Relaxed surfaces of AsScO4 (I41md)

Miller indices refer to the conventional cell with roughly a = 6.5 Å, c = 6.0 Å. A slab's termination, or an adsorbate's site, needn't be the most stable one. Unless it was free, the lattice is the bulk crystal's, which may come from another functional.

A (110) slab (6 As, 24 O and 6 Sc atoms), relaxed in r2SCAN with the first 12 atoms held:
36
Lattice="5.4963 0 0 -2.0748 5.0896 0 0 0 28.0328" pbc="T T F"
O 2.769 1.581 12.011
O -0.8 4.432 12.02
As 2.789 0.06 12.876
Sc 4.433 2.507 12.876
O 4.204 0.616 13.741
O 0.62 3.477 13.732
O 1.658 0.933 14.301
O 3.167 3.161 14.292
As 1.751 2.605 15.157
Sc 3.396 5.052 15.157
O 0.238 1.887 16.012
O 1.732 4.126 16.021
O -0.93 4.494 7.314
O 3.474 2.009 7.481
Sc 2.813 0.229 8.276
As -1.085 3.136 8.279
O 0.562 3.101 8.804
O 4.461 0.451 9.32
O 1.548 0.584 9.761
O 3.564 3.352 9.822
As 0.022 0.052 10.613
Sc 1.651 2.511 10.57
O 0.031 1.618 11.41
O 2.009 4.328 11.567
O 3.046 1.783 16.465
O -1.007 4.163 16.623
As -1.015 2.597 17.42
Sc 0.614 5.056 17.462
O 4.601 0.807 18.21
O 0.511 3.129 18.271
O 3.424 2.996 18.713
O 1.599 0.556 19.229
As -0.048 0.591 19.754
Sc 1.775 2.773 19.757
O 2.437 4.554 20.551
O 0.107 1.949 20.719

A (100) slab (8 As, 32 O and 8 Sc atoms), relaxed in r2SCAN with the first 20 atoms held:
48
Lattice="6.1328 0 0 0 6.4508 0 0 0 27.0218" pbc="T T F"
Sc 1.579 0 11.898
As 4.527 0 11.898
O 1.743 2.003 11.898
O 4.434 2.015 11.898
Sc 0.046 3.225 11.898
As 2.994 3.225 11.898
O 1.743 4.448 11.898
O 4.434 4.435 11.898
O 3.276 0 13.121
O 5.967 0 13.108
O 0.21 3.225 13.901
O 2.901 3.225 13.914
Sc 3.112 0 15.124
As 6.06 0 15.124
O 1.368 1.21 15.124
O 4.809 1.223 15.124
As 1.46 3.225 15.124
Sc 4.645 3.225 15.124
O 1.368 5.241 15.124
O 4.809 5.228 15.124
O 5.901 3.225 7.178
O 2.503 3.225 7.603
As 0.978 3.225 8.306
O 1.116 1.179 8.528
O 4.623 1.167 8.455
O 1.116 5.272 8.528
O 4.623 5.284 8.455
Sc 4.307 3.225 8.582
Sc 2.919 0 8.704
As 5.9 0 8.81
O 0.072 3.225 9.777
O 3.09 3.225 10.135
O 3.255 0 10.621
O 5.921 0 10.629
O 0.189 3.225 16.401
O 2.855 3.225 16.393
O 0.023 0 16.887
O 3.138 0 17.244
As 2.834 3.225 18.211
Sc 5.986 3.225 18.318
Sc 1.24 0 18.44
O 4.183 2.047 18.494
O 4.183 4.404 18.494
O 1.557 2.058 18.566
O 1.557 4.392 18.566
As 4.044 0 18.716
O 5.569 0 19.419
O 2.834 0 19.844
